Relaxed structures: Al0.6875Ga0.3125As/In0.1875Al0.5625Ga0.25As on In0.1875Al0.5625Ga0.25As(110)

Each layer is strained to the substrate's lattice, and an alloy is one quasirandom cell.

Bulk Al0.6875Ga0.3125As, strained in its (110) plane (11 Al, 16 As and 5 Ga atoms), relaxed in r2SCAN+rVV10:
32
Lattice="8.119 0 0 0 11.482 0 0 0 7.9476" pbc="T T T"
As 2.028 4.315 0.994
As 6.091 4.313 0.993
Al 4.062 5.729 0.995
Al 8.117 5.735 0.994
As 2.031 10.054 0.996
As 6.089 10.055 0.993
Al 0.001 11.467 0.992
Al 4.059 11.47 0.992
As 0 1.443 2.977
As 4.059 1.441 2.98
Al 2.032 2.862 2.982
Al 6.087 2.861 2.982
As 0.001 7.183 2.98
As 4.058 7.185 2.978
Al 2.026 8.602 2.981
Ga 6.091 8.603 2.982
As 2.027 4.315 4.967
As 6.091 4.313 4.968
Ga 4.061 5.738 4.968
Al 8.117 5.738 4.966
As 2.031 10.055 4.963
As 6.087 10.056 4.967
Ga 0 11.473 4.969
Al 4.058 11.476 4.969
As -0.001 1.445 6.958
As 4.06 1.443 6.955
Al 2.032 2.863 6.953
Al 6.087 2.862 6.953
As 0 7.182 6.954
As 4.06 7.184 6.958
Ga 2.028 8.606 6.951
Ga 6.092 8.604 6.952

Bulk In0.1875Al0.5625Ga0.25As, strained in its (110) plane (9 Al, 16 As, 4 Ga and 3 In atoms), relaxed in r2SCAN+rVV10:
32
Lattice="8.119 0 0 0 11.482 0 0 0 8.1172" pbc="T T T"
As 1.935 4.307 0.919
As 6.187 4.222 1.018
In 4.08 5.761 1.004
Al 8.102 5.758 0.995
As 6.184 9.937 1.009
As 1.937 9.962 1.016
In 4.072 11.46 0.995
Al 8.104 11.451 0.993
As 8.022 1.324 3.047
As 4.156 1.434 3.143
In 1.998 2.869 3.075
Al 6.122 2.866 3.073
As 0 7.15 3.053
As 4.06 7.26 3.141
Al 1.999 8.606 3.076
Al 6.12 8.606 3.08
As 6.105 4.331 5.071
Ga 4.078 5.773 5.096
Al 8.107 5.768 5.089
As 6.1 10.049 5.087
As 2.018 10.072 5.071
Al 4.074 11.464 5.093
Al 8.105 11.461 5.085
As 2.023 4.414 5.164
As 4.058 1.518 7.008
As 4.068 7.284 7.017
As 0.001 1.412 7.086
Ga 2 2.877 7.067
Ga 6.119 2.875 7.071
As 8.1 7.176 7.091
Ga 1.994 8.614 7.07
Al 6.116 8.617 7.074

A superlattice of the two layers (40 Al, 64 As, 18 Ga and 6 In atoms), relaxed in r2SCAN:
128
Lattice="8.119 0 0 0 11.482 0 0 0 32.1297" pbc="T T T"
Al 0.003 0.009 0.961
Al 4.059 0.008 0.977
As 2.029 4.32 0.994
As 6.092 4.32 0.958
Al 0.002 5.74 0.962
Al 4.06 5.731 0.977
As 2.031 10.071 0.962
As 6.09 10.08 0.97
Al 2.026 8.615 2.949
As 0.002 1.456 2.951
As 4.059 1.456 2.962
Al 2.031 2.871 2.971
Al 6.089 2.872 2.951
As 0.003 7.191 2.95
As 4.057 7.196 2.951
Ga 6.092 8.615 2.957
Ga 0 -0.001 4.941
Al 4.058 0.005 4.945
As 2.026 4.329 4.948
As 6.093 4.325 4.94
Ga 4.061 5.75 4.94
Al 8.117 5.751 4.941
As 2.033 10.064 4.937
As 6.086 10.065 4.945
As -0.001 1.455 6.933
As 4.06 1.456 6.927
Al 2.03 2.874 6.929
Al 6.089 2.874 6.929
As -0.001 7.192 6.932
As 4.061 7.195 6.929
Ga 2.028 8.616 6.932
Ga 6.092 8.614 6.932
Al 0.001 0 8.919
Al 4.059 0 8.908
As 2.027 4.328 8.912
As 6.092 4.323 8.921
Al 4.062 5.739 8.908
Al 8.117 5.749 8.922
As 2.031 10.067 8.927
As 6.089 10.069 8.918
As 0 1.46 10.905
As 4.058 1.451 10.89
Al 2.032 2.873 10.893
Al 6.086 2.873 10.914
As 0.001 7.2 10.909
As 4.056 7.194 10.884
Al 2.028 8.616 10.915
Ga 6.088 8.616 10.908
Ga 0 0.002 12.894
Al 4.056 0.013 12.884
As 2.02 4.324 12.872
As 6.097 4.322 12.909
Ga 4.059 5.744 12.869
Al 8.117 5.74 12.885
As 2.026 10.071 12.904
As 6.091 10.08 12.892
As 4.058 1.524 14.811
Al 1.996 2.865 14.848
As 4.063 7.264 14.792
As 8.116 1.406 14.915
Al 6.118 2.866 14.898
As 8.11 7.152 14.89
Ga 1.994 8.606 14.886
Ga 6.121 8.604 14.855
As 1.931 4.304 16.811
In 4.083 5.757 16.916
Al 8.1 5.755 16.925
As 1.935 9.949 16.947
As 6.18 9.916 16.922
In 4.073 11.443 16.907
Al 8.1 11.43 16.917
As 6.191 4.214 16.952
As 8.018 1.311 18.967
In 1.995 2.859 18.974
Al 6.121 2.856 19.002
As -0.001 7.143 18.98
Al 1.999 8.595 19.003
Al 6.117 8.592 18.998
As 4.155 1.423 19.057
As 4.058 7.248 19.058
As 6.106 4.319 20.995
Ga 4.075 5.757 21.013
Al 8.106 5.756 21.011
As 6.099 10.039 21.003
As 2.019 10.063 20.992
Al 8.105 11.449 21.005
Al 4.073 11.456 21.011
As 2.019 4.398 21.074
As 4.058 1.503 22.933
As 4.069 7.268 22.939
As 0 1.4 23.005
Ga 2.001 2.865 22.985
Ga 6.118 2.863 22.991
As 8.1 7.165 23.011
Ga 1.997 8.603 22.988
Al 6.115 8.605 22.99
As 1.935 4.292 24.96
Al 8.104 5.744 25.03
As 6.184 9.924 25.043
As 1.936 9.951 25.049
Al 8.104 11.437 25.026
In 4.072 11.45 25.044
As 6.189 4.211 25.052
In 4.08 5.749 25.052
As 8.02 1.304 27.081
In 1.994 2.857 27.124
Al 6.125 2.854 27.103
As 0.002 7.133 27.086
Al 1.998 8.593 27.104
Al 6.123 8.592 27.112
As 4.158 1.427 27.196
As 4.06 7.253 27.19
As 6.102 4.323 29.091
Ga 4.08 5.766 29.149
Al 8.107 5.766 29.132
As 6.096 10.025 29.122
As 2.026 10.057 29.091
Al 4.077 11.449 29.141
Al 8.104 11.447 29.123
As 2.027 4.404 29.217
As 4.061 1.441 31.112
As 0.002 1.451 31.09
Ga 2.035 2.874 31.132
Ga 6.088 2.873 31.09
As 4.07 7.2 31.142
As 8.111 7.206 31.117
Ga 2.033 8.614 31.097
Al 6.09 8.615 31.128
